Relaxed surfaces of VAuPd6 (Fm-3m)

Miller indices refer to the conventional cell with roughly a = 7.8 Å. A slab's termination, or an adsorbate's site, needn't be the most stable one. Unless it was free, the lattice is the bulk crystal's, which may come from another functional.

A (111) slab (2 Au, 12 Pd and 2 V atoms, net moment 3.5 μB), relaxed in RPBE with the first 8 atoms held:
16
Lattice="5.6462 0 0 -2.8231 4.8897 0 0 0 21.4751" pbc="T T F"
Pd 1.407 0.812 5.985
Pd 4.239 0.812 5.985
Pd 2.823 3.265 5.985
V 0 3.26 6.246
Pd 0 1.63 8.335
Au 2.823 1.63 8.335
Pd -1.412 4.075 8.335
Pd 1.412 4.075 8.335
Pd -1.407 2.448 10.644
Pd 1.407 2.448 10.644
Pd 0 4.884 10.644
V 0 0 10.849
Pd 1.389 0.802 12.914
Pd 4.257 0.802 12.914
Pd 2.823 3.286 12.914
Au 0 3.26 13.025

A (111) slab with H added as an adsorbate (2 Au, 1 H, 12 Pd and 2 V atoms, net moment 3.8 μB), relaxed in RPBE with the first 8 atoms held:
17
Lattice="5.6462 0 0 -2.8231 4.8897 0 0 0 21.4751" pbc="T T F"
Au 0 3.26 5.964
Pd 1.382 0.798 6.108
Pd 4.264 0.798 6.108
Pd 2.823 3.294 6.108
V 0 0 8.335
Pd 2.823 0 8.335
Pd -1.412 2.445 8.335
Pd 1.412 2.445 8.335
Pd 0 1.619 10.62
Pd -1.421 4.08 10.62
Pd 1.421 4.08 10.62
Au 2.823 1.63 10.689
V 0 3.26 12.708
Pd 1.418 0.819 13.01
Pd 4.228 0.819 13.01
Pd 2.823 3.252 13.01
H 0 0 13.81

A (111) slab with H added as an adsorbate (2 Au, 1 H, 12 Pd and 2 V atoms, net moment 3.8 μB), relaxed in RPBE with the first 8 atoms held:
17
Lattice="5.6462 0 0 -2.8231 4.8897 0 0 0 21.4751" pbc="T T F"
Au 0 3.26 5.964
Pd 1.382 0.798 6.108
Pd 4.264 0.798 6.108
Pd 2.823 3.294 6.108
V 0 0 8.335
Pd 2.823 0 8.335
Pd -1.412 2.445 8.335
Pd 1.412 2.445 8.335
Pd 0 1.619 10.631
Pd -1.421 4.08 10.631
Pd 1.421 4.08 10.631
Au 2.823 1.63 10.687
V 0 3.26 12.708
Pd 1.391 0.803 13.032
Pd 4.255 0.803 13.032
Pd 2.823 3.283 13.032
H 2.823 1.63 13.82

A (111) slab with H added as an adsorbate (2 Au, 1 H, 12 Pd and 2 V atoms, net moment 3.4 μB), relaxed in RPBE with the first 8 atoms held:
17
Lattice="5.6462 0 0 -2.8231 4.8897 0 0 0 21.4751" pbc="T T F"
Au 0 3.26 5.964
Pd 1.382 0.798 6.108
Pd 4.264 0.798 6.108
Pd 2.823 3.294 6.108
V 0 0 8.335
Pd 2.823 0 8.335
Pd -1.412 2.445 8.335
Pd 1.412 2.445 8.335
Pd 0 1.619 10.628
Pd -1.421 4.08 10.628
Pd 1.411 4.075 10.641
Au 2.826 1.632 10.667
V -0.019 3.249 12.728
Pd 1.412 0.815 12.971
Pd 4.267 0.798 13.001
Pd 2.824 3.297 13.001
H 4.137 2.389 13.836

A (111) slab with CO added as an adsorbate (2 Au, 1 C, 1 O, 12 Pd and 2 V atoms, net moment 3.7 μB), relaxed in RPBE with the first 8 atoms held:
18
Lattice="5.6462 0 0 -2.8231 4.8897 0 0 0 21.4751" pbc="T T F"
Au 0 3.26 5.964
Pd 1.382 0.798 6.108
Pd 4.264 0.798 6.108
Pd 2.823 3.294 6.108
V 0 0 8.335
Pd 2.823 0 8.335
Pd -1.412 2.445 8.335
Pd 1.412 2.445 8.335
Pd -0.001 1.623 10.658
Au 2.822 1.63 10.676
Pd -1.419 4.079 10.657
Pd 1.417 4.079 10.658
V -0.001 3.26 12.702
Pd 1.406 0.813 13.075
Pd 4.237 0.813 13.076
Pd 2.822 3.265 13.075
C 2.823 1.63 14.415
O 2.823 1.63 15.601

A (111) slab with CO added as an adsorbate (2 Au, 1 C, 1 O, 12 Pd and 2 V atoms, net moment 3.9 μB), relaxed in RPBE with the first 8 atoms held:
18
Lattice="5.6462 0 0 -2.8231 4.8897 0 0 0 21.4751" pbc="T T F"
Pd 1.407 0.812 5.985
Pd 4.239 0.812 5.985
Pd 2.823 3.265 5.985
V 0 3.26 6.246
Pd 0 1.63 8.335
Au 2.823 1.63 8.335
Pd -1.412 4.075 8.335
Pd 1.412 4.075 8.335
Pd -1.409 2.444 10.64
Pd 1.411 2.444 10.64
Pd 0.001 4.886 10.64
V -2.822 4.888 10.681
Pd 1.391 0.8 12.954
Pd 4.258 0.8 12.954
Au 0.002 3.258 12.98
Pd 2.825 3.283 12.953
C -2.821 4.887 14.307
O -2.821 4.887 15.491

A (111) slab with CO added as an adsorbate (2 Au, 1 C, 1 O, 12 Pd and 2 V atoms, net moment 3.5 μB), relaxed in RPBE with the first 8 atoms held:
18
Lattice="5.6462 0 0 -2.8231 4.8897 0 0 0 21.4751" pbc="T T F"
Au 0 3.26 5.964
Pd 1.382 0.798 6.108
Pd 4.264 0.798 6.108
Pd 2.823 3.294 6.108
V 0 0 8.335
Pd 2.823 0 8.335
Pd -1.412 2.445 8.335
Pd 1.412 2.445 8.335
Pd 0.003 1.609 10.625
Pd -1.431 4.082 10.623
Pd 1.397 4.069 10.629
Au 2.837 1.638 10.666
V -0.017 3.248 12.762
Pd 1.42 0.795 12.932
Pd 4.254 0.818 13.017
Pd 2.802 3.273 13.014
C 1.296 4.019 14.333
O 1.392 4.078 15.514

A (111) slab (2 Au, 12 Pd and 2 V atoms, net moment 3.5 μB), relaxed in RPBE with the first 8 atoms held:
16
Lattice="5.6462 0 0 -2.8231 4.8897 0 0 0 21.4751" pbc="T T F"
Au 0 3.26 5.964
Pd 1.382 0.798 6.108
Pd 4.264 0.798 6.108
Pd 2.823 3.294 6.108
V 0 0 8.335
Pd 2.823 0 8.335
Pd -1.412 2.445 8.335
Pd 1.412 2.445 8.335
Pd -0.001 1.62 10.625
Pd -1.422 4.081 10.624
Pd 1.42 4.081 10.625
Au 2.822 1.63 10.674
V -0.001 3.26 12.697
Pd 1.401 0.81 12.987
Pd 4.243 0.81 12.988
Pd 2.822 3.271 12.987
